Relaxed structures from a DFT study of these cases:
- tris(acetylacetonato)ruthenium adsorbed on a full inhibitor layer of acetic acid (bound by AcOH + NH2* → C2H3O2* + NH3; 4.3 per nm²) on amorphous Si3N4 with 4.3 NH2 and 4.3 NH per nm²
- the reaction N-H* + Ru(acac)3 → N-Ru(acac)2* + Hacac (Ru(acac)3 = tris(acetylacetonato)ruthenium) at a full inhibitor layer of acetic acid (bound by AcOH + NH2* → C2H3O2* + NH3; 4.3 per nm²) on amorphous Si3N4 with 4.3 NH2 and 4.3 NH per nm²
- the reaction [C2H3O2]* + Ru(acac)3 → acac* + [C2H3O2]Ru(acac)2 (Ru(acac)3 = tris(acetylacetonato)ruthenium) at a full inhibitor layer of acetic acid (bound by AcOH + NH2* → C2H3O2* + NH3; 4.3 per nm²) on amorphous Si3N4 with 4.3 NH2 and 4.3 NH per nm²
- tris(acetylacetonato)ruthenium adsorbed on a full inhibitor layer of acetic acid (bound by AcOH + NH2* → C2H3O2* + NH3; 4.3 per nm²), less one molecule per cell, on amorphous Si3N4 with 4.3 NH2 and 4.3 NH per nm²
- the reaction N-H* + Ru(acac)3 → N-Ru(acac)2* + Hacac (Ru(acac)3 = tris(acetylacetonato)ruthenium) at a full inhibitor layer of acetic acid (bound by AcOH + NH2* → C2H3O2* + NH3; 4.3 per nm²), less one molecule per cell, on amorphous Si3N4 with 4.3 NH2 and 4.3 NH per nm²
- the reaction [C2H3O2]* + Ru(acac)3 → acac* + [C2H3O2]Ru(acac)2 (Ru(acac)3 = tris(acetylacetonato)ruthenium) at a full inhibitor layer of acetic acid (bound by AcOH + NH2* → C2H3O2* + NH3; 4.3 per nm²), less one molecule per cell, on amorphous Si3N4 with 4.3 NH2 and 4.3 NH per nm²

They can include metastable forms and reference structures, such as a clean host or a free molecule. Learned potentials proposed many of the starting structures, and made any amorphous part.

A slab (C25H54N41O16RuSi31, net moment 1 μB), relaxed in r2SCAN+rVV10 with the first 39 atoms held:
168
Lattice="10.7284 0 0 0.5929 10.8538 0 0 0 30" pbc="T T F"
H 2.188 4.547 6
H 5.754 2.33 6.18
H 10.494 4.261 6.169
H 3.997 7.335 6.398
H 6.981 8.052 6.418
H 3.483 2.948 6.589
H 6.258 10.457 6.727
H 5.228 4.859 6.786
Si 1.007 4.577 6.898
H 1.956 8.568 7.009
H 10.335 1.802 7.178
N 3.734 6.919 7.282
Si 5.192 1.868 7.478
N 3.711 2.662 7.536
N 8.811 6.255 7.483
H 2.967 10.382 7.474
N 5.474 0.144 7.553
H 8.732 0.884 7.606
H 11.187 8.916 7.608
N 0.959 6.191 7.706
Si 7.428 7.49 7.714
N 8.138 0.096 7.828
Si 4.791 5.75 7.882
Si 2.231 7.385 7.867
N 10.335 8.554 8.019
N 1.193 3.546 8.275
Si 10.277 6.88 8.401
N 3.258 10.443 8.433
Si 10.619 2.415 8.501
N 6.178 6.616 8.522
Si 6.697 0.455 8.707
N 6.376 2.136 8.839
Si 2.889 3.427 8.774
Si 9.291 9.658 8.783
Si 8.696 4.95 8.914
N 7.897 8.588 8.904
N 9.094 3.269 8.985
N 3.942 4.813 9.137
N 2.371 7.853 9.543
Si 2.257 0.792 9.618
N 0.533 1.144 9.579
Si 3.483 9.259 9.634
Si 7.494 3.038 9.838
N 9.797 5.96 9.792
N 7.269 4.744 9.878
N 3.077 2.262 9.987
N 4.976 8.628 10.015
Si 6.631 8.917 10.03
Si 6.419 6.199 10.212
N 7.103 10.527 10.342
N 9.642 10.506 10.317
Si 3.935 5.089 10.83
N 3.411 10.555 10.808
Si 10.512 0.263 10.909
Si 1.968 7.064 11.102
N 7.048 7.587 11.078
N 5.012 6.289 11.24
N 2.302 5.334 11.272
N 7.778 2.51 11.479
Si 10.03 5.747 11.456
Si 8.418 10.29 11.512
Si 3.667 2.455 11.597
N 4.664 3.795 11.632
Si 4.705 7.941 11.639
N 0.957 9.687 11.632
N 0.385 7.048 11.748
N 10.514 4.107 11.828
N 4.748 1.26 12.142
N 3.033 7.991 12.144
N 10.463 1.359 12.299
Si 9.42 2.768 12.284
Si 1.446 4.232 12.329
Si 4.378 10.711 12.255
Si 10.647 8.557 12.437
N 8.971 8.829 12.37
Si 6.438 1.716 12.489
N 2.218 2.695 12.546
N 8.711 5.997 12.52
Si 7.933 7.484 12.505
H 4.891 4.1 12.577
N 5.248 9.283 12.601
Si 2.144 9.36 12.848
N 7.293 0.301 12.855
Si 1.284 1.39 13.2
N 2.936 10.84 13.306
H 8.675 5.434 13.364
H 5.783 9.244 13.455
H 7.795 0.267 13.738
O 6.284 2.701 13.838
O 6.939 7.581 13.847
O 9.088 3.192 13.862
O 1.35 4.955 13.86
N 0.875 8.78 13.886
O 3.571 5.078 14.172
C 2.44 5.282 14.563
H 0.978 8.055 14.581
O 0.867 1.783 14.748
O 5.28 1.057 15.013
C 5.701 2.189 14.962
C 8.988 2.555 15.05
C 6.831 6.847 14.973
O 8.619 1.412 15.16
H 4.782 7.358 15.167
O 7.618 5.976 15.261
H 7.878 9.68 15.286
H 9.614 9.811 15.665
C 1.686 1.876 15.835
H 2.511 6.989 15.81
C 5.667 7.276 15.8
C 2.137 5.964 15.863
H 4.647 3.654 16.023
H 10.386 3.791 16.04
H 6.388 3.946 15.986
C 8.653 9.438 16.012
H 3.089 0.331 16.079
C 5.628 3.172 16.079
H 1.073 5.965 16.091
H 8.718 8.346 16.093
C 9.365 3.437 16.192
H 8.717 4.312 16.207
H 5.879 8.264 16.226
H 1.998 10.635 16.175
O 2.005 2.961 16.254
C 2.09 0.58 16.452
H 5.493 6.567 16.605
H 2.686 5.46 16.657
H 5.697 2.632 17.022
H 9.288 2.88 17.123
C 8.278 9.986 17.352
H 2.172 0.688 17.533
H 2.384 8.682 17.53
O 7.018 10.013 17.594
H 10.295 10.381 17.845
H 3.231 3.122 18.231
C 9.284 10.392 18.231
C 2.554 8.318 18.545
H 2.224 7.284 18.621
O 4.443 9.682 18.753
H 4.683 3.832 18.924
C 4.001 8.491 18.91
O 5.077 1.295 19.031
C 3.788 3.254 19.164
H 7.184 5.652 19.177
H 1.94 8.936 19.207
H 4.217 6.448 19.412
C 4.736 7.397 19.373
Ru 6.237 10.251 19.422
C 8.505 0.021 19.532
H 10.61 0.485 19.74
C 4.191 1.911 19.703
C 6.087 7.382 19.758
O 6.857 8.394 19.834
H 3.174 3.807 19.873
O 7.394 0.093 20.144
C 6.733 6.065 20.085
C 9.686 0.525 20.313
H 6.011 5.341 20.461
H 9.497 1.555 20.623
H 7.527 6.213 20.814
C 3.597 1.445 20.891
O 5.433 10.298 21.241
H 10.391 10.786 21.223
H 2.855 2.086 21.345
C 3.956 0.301 21.599
C 3.317 0.004 22.923
H 3.474 9.858 22.893
H 2.55 0.729 23.183
H 4.676 10.848 23.7

A slab (C25H54N41O16RuSi31, net moment 1 μB), relaxed in r2SCAN+rVV10 with the first 39 atoms held:
168
Lattice="10.7284 0 0 0.5929 10.8538 0 0 0 30" pbc="T T F"
H 2.188 4.547 6
H 5.754 2.33 6.18
H 10.494 4.261 6.169
H 3.997 7.335 6.398
H 6.981 8.052 6.418
H 3.483 2.948 6.589
H 6.258 10.457 6.727
H 5.228 4.859 6.786
Si 1.007 4.577 6.898
H 1.956 8.568 7.009
H 10.335 1.802 7.178
N 3.734 6.919 7.282
Si 5.192 1.868 7.478
N 3.711 2.662 7.536
N 8.811 6.255 7.483
H 2.967 10.382 7.474
N 5.474 0.144 7.553
H 8.732 0.884 7.606
H 11.187 8.916 7.608
N 0.959 6.191 7.706
Si 7.428 7.49 7.714
N 8.138 0.096 7.828
Si 4.791 5.75 7.882
Si 2.231 7.385 7.867
N 10.335 8.554 8.019
N 1.193 3.546 8.275
Si 10.277 6.88 8.401
N 3.258 10.443 8.433
Si 10.619 2.415 8.501
N 6.178 6.616 8.522
Si 6.697 0.455 8.707
N 6.376 2.136 8.839
Si 2.889 3.427 8.774
Si 9.291 9.658 8.783
Si 8.696 4.95 8.914
N 7.897 8.588 8.904
N 9.094 3.269 8.985
N 3.942 4.813 9.137
N 2.371 7.853 9.543
Si 2.26 0.794 9.617
N 0.536 1.141 9.572
Si 3.485 9.26 9.635
Si 7.493 3.038 9.832
N 9.794 5.963 9.79
N 7.269 4.743 9.878
N 3.079 2.265 9.991
N 4.98 8.632 10.019
Si 6.637 8.918 10.037
Si 6.42 6.2 10.212
N 7.109 10.529 10.346
N 9.645 10.499 10.318
Si 3.93 5.095 10.83
N 3.416 10.56 10.808
Si 10.518 0.255 10.902
Si 1.964 7.069 11.105
N 7.057 7.583 11.08
N 5.011 6.292 11.237
N 2.296 5.337 11.274
N 7.774 2.498 11.467
Si 10.026 5.747 11.451
Si 8.426 10.291 11.518
Si 3.665 2.458 11.606
N 4.654 3.802 11.639
Si 4.701 7.942 11.64
N 0.963 9.681 11.626
N 10.503 4.1 11.807
N 11.109 7.047 11.751
N 3.034 7.996 12.14
N 4.75 1.266 12.158
N 10.468 1.357 12.281
Si 9.419 2.755 12.266
Si 1.432 4.229 12.318
Si 4.382 10.713 12.255
Si 10.652 8.558 12.447
N 8.972 8.832 12.386
Si 6.446 1.716 12.487
N 2.212 2.699 12.548
N 8.706 5.992 12.518
Si 7.935 7.486 12.51
H 4.904 4.107 12.577
N 5.261 9.286 12.596
Si 2.149 9.366 12.85
N 7.317 0.316 12.86
Si 1.285 1.39 13.197
N 2.945 10.845 13.31
H 8.745 5.458 13.379
H 5.729 9.221 13.486
H 7.702 0.171 13.785
O 6.281 2.73 13.818
O 9.073 3.178 13.841
O 6.917 7.548 13.845
O 1.276 4.924 13.853
N 0.885 8.795 13.88
O 3.464 5.274 14.206
C 2.312 5.364 14.579
H 0.986 8.148 14.647
O 0.765 1.678 14.74
C 5.735 2.225 14.957
O 5.421 1.064 15.067
C 8.972 2.62 15.066
C 7.03 6.98 15.061
O 8.566 1.502 15.266
O 8.044 6.434 15.432
H 4.997 6.492 15.355
H 4.766 3.942 15.671
C 5.767 7.098 15.847
H 5.408 8.128 15.845
C 1.503 1.897 15.859
O 2.442 2.652 15.882
H 10.406 3.916 15.937
C 1.889 5.948 15.889
H 0.868 6.327 15.856
C 5.564 3.272 16.002
H 10.459 9.791 16.017
C 9.385 3.584 16.132
H 6.474 3.864 16.108
H 8.766 4.481 16.084
H 9.539 8.29 16.122
H 2.578 6.721 16.222
H 1.912 5.147 16.631
C 9.801 9.208 16.658
H 8.877 9.759 16.837
H 1.361 0.087 16.934
H 5.28 2.808 16.942
H 5.917 6.757 16.869
C 0.989 1.114 17.018
H 10.63 1.054 16.995
H 5.566 10.649 16.989
H 9.308 3.12 17.112
H 3.91 4.676 17.734
H 1.352 1.54 17.949
O 1.027 8.771 17.901
C 10.477 8.843 17.946
H 6.239 9.293 17.906
C 5.747 10.262 17.997
H 5.817 0.112 18.501
O 3.82 9.011 18.496
C 4.448 10.104 18.729
H 2.68 3.997 18.774
C 3.629 4.537 18.779
H 8.614 8.667 18.93
O 2.508 6.584 18.976
C 9.683 8.566 19.062
H 4.388 3.929 19.268
C 3.46 5.875 19.437
Ru 2.19 8.486 19.533
C 3.407 0.288 19.556
H 4.065 1.141 19.654
C 2.158 0.385 20.183
O 1.836 10.35 20.169
C 10.124 8.077 20.297
H 0.936 2.115 20.422
C 4.316 6.235 20.491
O 0.606 7.896 20.639
H 5.077 5.517 20.766
C 1.791 1.644 20.914
H 2.612 2.356 20.955
H 8.106 7.993 21.065
O 3.365 8.322 21.128
C 4.216 7.378 21.284
C 9.111 7.673 21.331
H 9.119 6.584 21.429
H 1.473 1.393 21.927
H 9.39 8.087 22.3
H 5.602 8.537 22.411
H 5.884 6.781 22.521
C 5.124 7.557 22.465
H 4.53 7.542 23.381

A slab (C25H54N41O16RuSi31, net moment 1 μB), relaxed in r2SCAN+rVV10 with the first 39 atoms held:
168
Lattice="10.7284 0 0 0.5929 10.8538 0 0 0 30" pbc="T T F"
H 2.188 4.547 6
H 5.754 2.33 6.18
H 10.494 4.261 6.169
H 3.997 7.335 6.398
H 6.981 8.052 6.418
H 3.483 2.948 6.589
H 6.258 10.457 6.727
H 5.228 4.859 6.786
Si 1.007 4.577 6.898
H 1.956 8.568 7.009
H 10.335 1.802 7.178
N 3.734 6.919 7.282
Si 5.192 1.868 7.478
N 3.711 2.662 7.536
N 8.811 6.255 7.483
H 2.967 10.382 7.474
N 5.474 0.144 7.553
H 8.732 0.884 7.606
H 11.187 8.916 7.608
N 0.959 6.191 7.706
Si 7.428 7.49 7.714
N 8.138 0.096 7.828
Si 4.791 5.75 7.882
Si 2.231 7.385 7.867
N 10.335 8.554 8.019
N 1.193 3.546 8.275
Si 10.277 6.88 8.401
N 3.258 10.443 8.433
Si 10.619 2.415 8.501
N 6.178 6.616 8.522
Si 6.697 0.455 8.707
N 6.376 2.136 8.839
Si 2.889 3.427 8.774
Si 9.291 9.658 8.783
Si 8.696 4.95 8.914
N 7.897 8.588 8.904
N 9.094 3.269 8.985
N 3.942 4.813 9.137
N 2.371 7.853 9.543
Si 2.259 0.793 9.617
N 0.536 1.142 9.573
Si 3.485 9.26 9.635
Si 7.494 3.038 9.833
N 9.795 5.962 9.79
N 7.269 4.743 9.879
N 3.081 2.263 9.988
N 4.98 8.632 10.019
Si 6.636 8.918 10.037
Si 6.421 6.2 10.213
N 7.108 10.529 10.347
N 9.645 10.499 10.318
Si 3.931 5.094 10.829
N 3.414 10.559 10.809
Si 10.516 0.258 10.903
Si 1.965 7.068 11.104
N 7.056 7.584 11.082
N 5.012 6.292 11.238
N 2.298 5.337 11.274
N 7.775 2.5 11.468
Si 10.026 5.746 11.452
Si 8.425 10.29 11.519
Si 3.666 2.458 11.602
N 4.657 3.802 11.637
Si 4.701 7.942 11.641
N 0.96 9.685 11.631
N 11.11 7.047 11.749
N 10.503 4.1 11.81
N 3.034 7.996 12.139
N 4.75 1.265 12.153
N 10.467 1.359 12.283
Si 9.418 2.758 12.271
Si 1.433 4.23 12.321
Si 4.382 10.714 12.256
Si 10.652 8.557 12.445
N 8.973 8.831 12.386
Si 6.446 1.715 12.485
N 2.216 2.701 12.544
N 8.706 5.991 12.519
Si 7.936 7.485 12.513
H 4.904 4.107 12.576
N 5.258 9.285 12.598
Si 2.149 9.365 12.848
N 7.311 0.312 12.861
Si 1.283 1.395 13.195
N 2.942 10.846 13.311
H 8.744 5.461 13.383
H 5.733 9.22 13.486
H 7.724 0.193 13.778
O 6.282 2.727 13.818
O 9.072 3.164 13.849
O 1.273 4.935 13.85
O 6.928 7.552 13.856
N 0.889 8.78 13.882
O 3.458 5.272 14.226
C 2.302 5.371 14.586
H 1.01 8.08 14.599
O 0.811 1.741 14.733
C 5.716 2.23 14.948
O 5.369 1.077 15.049
C 9.001 2.575 15.064
C 7.015 6.941 15.055
O 8.591 1.455 15.245
O 8 6.332 15.406
H 4.967 6.535 15.353
H 4.794 3.973 15.665
C 1.614 1.841 15.836
H 0.842 6.339 15.836
H 10.446 3.877 15.907
C 1.867 5.971 15.885
C 5.763 7.099 15.852
H 5.449 8.144 15.88
O 2.352 2.778 15.994
C 5.564 3.272 16
C 9.448 3.506 16.145
H 6.492 3.833 16.125
H 10.576 9.332 16.145
H 8.796 4.38 16.172
H 2.552 6.751 16.215
H 2.274 10.634 16.292
H 9.491 7.962 16.5
H 1.89 5.178 16.635
C 1.4 0.716 16.782
H 5.25 2.808 16.931
H 5.903 6.728 16.865
C 9.969 8.856 16.911
H 5.908 10.598 16.933
H 0.337 0.626 17.011
H 9.442 2.995 17.105
H 9.165 9.543 17.195
H 1.985 0.85 17.687
H 3.91 4.663 17.706
H 6.604 9.302 17.919
C 6.118 10.278 17.959
C 10.791 8.505 18.117
O 1.273 8.883 18.107
H 6.203 0.154 18.401
O 4.132 9.131 18.463
C 4.839 10.169 18.73
H 2.71 4.06 18.824
C 3.693 4.535 18.767
O 2.828 6.7 18.923
H 9.127 7.544 19.024
H 4.435 3.869 19.204
C 10.16 7.828 19.18
C 3.658 5.875 19.439
C 3.886 0.332 19.617
Ru 2.592 8.558 19.608
H 4.582 1.153 19.726
C 2.656 0.449 20.287
O 2.319 10.438 20.268
C 10.701 7.587 20.437
C 4.5 6.122 20.529
H 1.51 2.221 20.559
H 5.15 5.31 20.826
O 1.157 7.896 20.826
C 2.339 1.703 21.049
H 3.189 2.378 21.111
H 8.862 6.698 21.144
O 3.889 8.351 21.112
C 4.578 7.295 21.293
C 9.862 6.938 21.5
H 10.356 6.026 21.841
H 2.003 1.438 22.053
H 6.251 8.181 22.266
C 5.541 7.371 22.444
H 9.793 7.605 22.361
H 6.086 6.44 22.589
H 4.994 7.618 23.356

A slab (C10H33N41O10Si31), relaxed in r2SCAN+rVV10 with the first 39 atoms held:
125
Lattice="10.7284 0 0 0.5929 10.8538 0 0 0 25" pbc="T T F"
H 2.188 4.547 6
H 5.754 2.33 6.18
H 10.494 4.261 6.169
H 3.997 7.335 6.398
H 6.981 8.052 6.418
H 3.483 2.948 6.589
H 6.258 10.457 6.727
H 5.228 4.859 6.786
Si 1.007 4.577 6.898
H 1.956 8.568 7.009
H 10.335 1.802 7.179
N 3.734 6.919 7.282
Si 5.192 1.868 7.478
N 3.711 2.662 7.536
N 8.811 6.255 7.483
H 2.967 10.382 7.474
N 5.474 0.144 7.553
H 8.732 0.884 7.606
H 11.187 8.916 7.608
N 0.959 6.191 7.706
Si 7.428 7.49 7.714
N 8.138 0.096 7.828
Si 4.791 5.75 7.882
Si 2.231 7.385 7.867
N 10.335 8.554 8.019
N 1.193 3.546 8.275
Si 10.277 6.88 8.401
N 3.258 10.443 8.433
Si 10.619 2.415 8.501
N 6.178 6.616 8.522
Si 6.697 0.455 8.707
N 6.376 2.136 8.839
Si 2.889 3.427 8.774
Si 9.291 9.658 8.783
Si 8.696 4.95 8.914
N 7.897 8.588 8.904
N 9.094 3.269 8.985
N 3.942 4.813 9.137
N 2.371 7.853 9.543
Si 2.26 0.793 9.617
N 0.537 1.142 9.573
Si 3.485 9.26 9.636
Si 7.493 3.038 9.836
N 9.797 5.962 9.789
N 7.269 4.744 9.878
N 3.081 2.263 9.989
N 4.979 8.631 10.018
Si 6.635 8.918 10.034
Si 6.419 6.199 10.212
N 7.105 10.529 10.345
N 9.643 10.504 10.317
Si 3.932 5.092 10.829
N 3.417 10.559 10.81
Si 10.515 0.259 10.901
Si 1.967 7.068 11.104
N 7.049 7.585 11.082
N 5.01 6.291 11.237
N 2.299 5.336 11.273
Si 10.03 5.747 11.449
N 7.775 2.502 11.473
Si 8.421 10.295 11.518
Si 3.669 2.456 11.603
N 4.659 3.799 11.634
Si 4.705 7.941 11.641
N 0.96 9.686 11.629
N 11.112 7.048 11.749
N 10.51 4.104 11.817
N 3.035 7.996 12.141
N 4.75 1.265 12.163
N 10.466 1.361 12.281
Si 9.418 2.762 12.273
Si 1.439 4.23 12.321
Si 4.382 10.712 12.259
Si 10.649 8.56 12.441
N 8.972 8.833 12.373
Si 6.445 1.721 12.501
N 2.217 2.698 12.546
N 8.705 5.989 12.508
Si 7.939 7.485 12.504
H 4.908 4.105 12.572
N 5.255 9.283 12.602
Si 2.145 9.362 12.849
N 7.305 0.31 12.864
Si 1.281 1.391 13.19
N 2.938 10.843 13.311
H 8.755 5.474 13.38
H 5.768 9.232 13.469
H 7.728 0.194 13.778
O 6.283 2.736 13.827
O 9.08 3.176 13.85
O 1.311 4.933 13.86
O 6.944 7.548 13.855
N 0.878 8.785 13.883
O 3.513 5.229 14.18
C 2.368 5.33 14.574
H 0.975 8.089 14.606
O 0.809 1.737 14.729
C 5.716 2.258 14.974
O 5.367 1.111 15.096
C 9.005 2.576 15.061
C 7.09 6.954 15.057
O 8.604 1.453 15.228
O 8.098 6.373 15.384
H 5.056 6.524 15.401
H 4.783 4.001 15.688
C 1.587 1.776 15.849
H 10.46 3.843 15.934
C 1.999 5.905 15.907
C 5.858 7.089 15.888
H 5.548 8.136 15.929
C 5.58 3.325 16.007
H 0.942 6.163 15.963
O 2.29 2.719 16.095
H 6.498 3.909 16.077
H 2.625 6.77 16.122
H 2.366 10.561 16.144
C 9.447 3.5 16.15
H 8.817 4.391 16.16
C 1.396 0.568 16.702
H 2.209 5.14 16.658
H 0.329 0.397 16.855
H 6.034 6.703 16.888
H 5.318 2.882 16.964
H 9.408 2.99 17.11
H 1.924 0.673 17.645

A slab (C23H53N42O14RuSi31, net moment 1 μB), relaxed in r2SCAN+rVV10 with the first 39 atoms held:
164
Lattice="10.7284 0 0 0.5929 10.8538 0 0 0 30" pbc="T T F"
H 2.188 4.547 6
H 5.754 2.33 6.18
H 10.494 4.261 6.169
H 3.997 7.335 6.398
H 6.981 8.052 6.417
H 3.483 2.948 6.589
H 6.258 10.457 6.727
H 5.228 4.859 6.786
Si 1.007 4.577 6.898
H 1.956 8.568 7.009
H 10.335 1.802 7.178
N 3.734 6.919 7.282
Si 5.192 1.868 7.478
N 3.711 2.662 7.536
N 8.811 6.255 7.483
H 2.967 10.382 7.474
N 5.474 0.144 7.553
H 8.732 0.884 7.606
H 11.187 8.916 7.608
N 0.959 6.191 7.706
Si 7.428 7.49 7.714
N 8.138 0.096 7.828
Si 4.791 5.75 7.882
Si 2.231 7.385 7.867
N 10.335 8.554 8.019
N 1.193 3.546 8.275
Si 10.277 6.88 8.401
N 3.258 10.443 8.433
Si 10.619 2.415 8.501
N 6.178 6.616 8.522
Si 6.697 0.455 8.707
N 6.376 2.136 8.839
Si 2.889 3.427 8.774
Si 9.291 9.658 8.783
Si 8.696 4.95 8.914
N 7.897 8.588 8.904
N 9.094 3.269 8.985
N 3.942 4.813 9.137
N 2.371 7.853 9.543
Si 2.26 0.797 9.615
N 0.539 1.143 9.569
Si 3.475 9.263 9.637
Si 7.489 3.034 9.835
N 9.805 5.957 9.787
N 7.274 4.743 9.892
N 3.085 2.263 9.989
N 4.973 8.648 10.031
Si 6.632 8.915 10.032
Si 6.414 6.198 10.213
N 7.108 10.526 10.335
N 9.65 10.521 10.31
Si 3.933 5.089 10.831
N 3.4 10.559 10.812
Si 10.526 0.266 10.907
Si 1.967 7.077 11.109
N 7.035 7.583 11.082
N 4.999 6.297 11.228
N 2.303 5.346 11.276
N 7.751 2.461 11.462
Si 10.047 5.754 11.455
Si 8.432 10.308 11.495
Si 3.673 2.457 11.603
N 4.675 3.794 11.628
Si 4.693 7.944 11.639
N 0.953 9.679 11.622
N 0.386 7.063 11.749
N 10.533 4.109 11.816
N 4.738 1.246 12.154
N 3.027 8.005 12.155
N 10.481 1.369 12.28
Si 9.406 2.776 12.298
Si 1.451 4.237 12.321
Si 4.36 10.704 12.259
Si 10.631 8.568 12.444
N 8.95 8.84 12.356
Si 6.432 1.688 12.469
N 2.226 2.703 12.544
N 8.761 6.032 12.536
Si 7.93 7.484 12.502
H 4.935 4.115 12.56
N 5.264 9.28 12.617
N 7.382 0.349 12.87
Si 2.12 9.37 12.865
Si 1.286 1.405 13.19
H 8.51 5.269 13.162
N 2.923 10.847 13.32
H 5.608 9.183 13.563
H 7.812 10.643 13.693
O 6.213 2.645 13.847
N 8.949 3.28 13.861
O 1.38 4.884 13.903
N 0.836 8.83 13.889
O 7.064 7.616 13.953
O 3.603 5.176 14.063
H 8.047 3.049 14.244
O 6.528 5.442 14.181
H 9.68 3.234 14.555
C 2.504 5.198 14.573
C 6.558 6.557 14.633
O 0.741 1.819 14.728
H 0.86 8.278 14.734
C 5.693 2.109 14.972
H 9.264 0.419 15.143
O 5.444 0.927 15.073
H 10.068 5.3 15.438
H 3.866 9.028 15.642
H 7.568 0.597 15.687
O 2.737 2.266 15.667
H 4.962 3.958 15.683
H 8.687 6.319 15.728
C 1.538 2.168 15.759
H 4.986 7.178 15.894
H 4.031 10.768 15.944
C 8.608 0.609 15.993
C 2.27 5.598 15.993
H 1.986 6.653 16.038
C 6.045 6.931 15.989
C 5.547 3.118 16.059
C 9.344 5.596 16.205
H 6.538 3.509 16.307
H 8.842 1.612 16.364
H 1.468 5.023 16.449
H 6.572 7.793 16.397
C 4.054 9.781 16.406
H 8.775 4.72 16.514
H 3.189 5.471 16.562
H 6.127 6.073 16.653
H 10.662 3.103 16.81
H 5.062 9.655 16.807
H 5.077 2.663 16.925
C 0.755 2.413 17.011
O 10.448 7.452 17.069
C 9.445 10.462 17.073
O 10.672 10.148 17.245
H 0.326 1.464 17.341
C 10.055 6.26 17.338
O 2.215 8.71 17.408
C 3.026 9.682 17.485
H 7.385 10.356 17.528
H 1.404 2.818 17.783
C 8.358 9.974 17.813
H 3.219 0.552 18.439
Ru 0.479 8.661 18.449
C 10.312 5.571 18.522
C 3.035 10.655 18.506
H 9.9 4.574 18.606
C 8.4 9.108 18.91
H 6.259 9.259 19.213
O 9.448 8.552 19.386
C 0.454 5.987 19.547
O 1.037 7.113 19.607
H 6.981 7.68 19.605
C 7.131 8.762 19.636
C 2.164 10.734 19.586
O 1.153 9.974 19.806
H 2.637 1.567 20.426
C 1.762 0.95 20.622
H 0.87 1.581 20.647
H 0.258 4.091 20.567
H 1.87 4.835 20.643
C 0.796 5.032 20.655
H 7.23 9.037 20.688
H 1.849 0.492 21.608
H 0.566 5.496 21.615
